Relaxed structures: P-421m BaS3(001) on P4/nmm Ba2OTe(001)

1 cell of BaS3(001) on 2 of Ba2OTe(001), with [100] along [110]; the film is strained by +3.8% and +3.8% in the plane and −2.2% along its normal. The learned potential PET-MAD placed the film on the substrate, for up to three pairs of terminations. DFT then relaxed up to 6 Å on each side of the interface, with the rest of the substrate held and the rest of the film rigid, and the same atoms of each slab alone.

The interface (26 Ba, 8 O, 30 S and 8 Te atoms), relaxed in r2SCAN+rVV10:
72
Lattice="5.0417 5.0417 0 -5.0417 5.0417 0 0 0 53.76" pbc="T T F"
Ba 0.003 2.524 7.239
Ba 0.003 7.565 7.239
Te -2.519 5.045 7.56
Te 2.523 5.045 7.56
O 0.005 2.526 9.619
O 0.005 7.567 9.619
Ba 2.514 2.521 10.52
Ba -0.006 5.042 10.525
Ba 5.036 5.042 10.525
Ba 2.514 7.563 10.52
O -2.521 5.042 11.401
O 2.521 5.042 11.401
Te 0 2.521 13.486
Te 0 7.563 13.486
Ba -2.521 5.042 13.84
Ba 2.521 5.042 13.84
Ba 0 2.521 17.154
Ba 0 7.563 17.154
Te -2.521 5.042 17.508
Te 2.521 5.042 17.508
O 0 2.521 19.593
O 0 7.563 19.593
Ba 2.521 2.524 20.494
Ba 0.007 5.039 20.494
Ba 5.034 5.04 20.495
Ba 2.521 7.551 20.496
O -2.521 5.037 21.416
O 2.521 5.036 21.354
Te -0.002 2.514 23.498
Te 0.002 7.556 23.499
Ba -2.52 5.036 23.77
Ba 2.521 5.032 23.814
S 2.518 3.335 26.661
S 2.52 6.706 26.666
S 2.52 5.019 27.914
Ba 0 2.499 28.245
Ba -0.003 7.545 28.243
S -2.529 5.021 29.072
S -4.3 5.019 30.169
S -0.753 5.022 30.16
S 2.518 3.243 30.531
S 2.514 6.795 30.529
S 2.516 5.019 31.643
Ba -0.006 2.498 32.396
Ba -0.005 7.54 32.398
S -2.524 5.018 33.233
S -4.293 5.04 34.341
S -0.754 5.003 34.342
S 2.497 3.251 34.522
S 2.534 6.791 34.522
S 2.52 5.02 35.627
Ba -0.006 2.498 36.468
Ba -0.005 7.54 36.47
S -2.524 5.018 37.305
S -4.293 5.04 38.413
S -0.754 5.003 38.414
S 2.497 3.251 38.594
S 2.534 6.791 38.594
S 2.52 5.02 39.699
Ba -0.006 2.498 40.54
Ba -0.005 7.54 40.542
S -2.525 5.018 41.352
S -4.307 5.02 42.453
S -0.742 5.023 42.455
S 2.52 3.248 42.772
S 2.514 6.793 42.764
S 2.524 5.024 43.858
Ba -0.001 2.504 44.667
Ba -0.003 7.549 44.672
S -2.523 5.022 45.248
S -4.241 5.031 46.421
S -0.802 5.026 46.414

The strained slab of P-421m BaS3(001) alone (10 Ba and 30 S atoms), relaxed in r2SCAN+rVV10:
40
Lattice="5.0417 5.0417 0 -5.0417 5.0417 0 0 0 33.6" pbc="T T F"
S 2.517 3.289 6.881
S 2.518 6.737 6.884
S 2.515 5.012 8.061
Ba -0.003 2.495 8.588
Ba -0.005 7.538 8.588
S -2.524 5.016 9.42
S -4.298 5.015 10.512
S -0.749 5.016 10.51
S 2.52 3.243 10.84
S 2.517 6.786 10.838
S 2.517 5.015 11.952
Ba -0.003 2.493 12.726
Ba -0.002 7.535 12.729
S -2.521 5.013 13.563
S -4.29 5.035 14.671
S -0.751 4.998 14.672
S 2.5 3.246 14.852
S 2.537 6.786 14.852
S 2.523 5.015 15.957
Ba -0.003 2.493 16.798
Ba -0.002 7.535 16.8
S -2.521 5.013 17.635
S -4.29 5.035 18.743
S -0.751 4.998 18.744
S 2.5 3.246 18.924
S 2.537 6.786 18.924
S 2.523 5.015 20.029
Ba -0.003 2.493 20.87
Ba -0.002 7.535 20.872
S -2.522 5.013 21.683
S -4.304 5.015 22.783
S -0.74 5.018 22.785
S 2.522 3.243 23.102
S 2.517 6.788 23.095
S 2.527 5.019 24.188
Ba 0.001 2.499 24.997
Ba 0 7.544 25.002
S -2.521 5.017 25.578
S -0.799 5.021 26.744
S -4.238 5.026 26.751
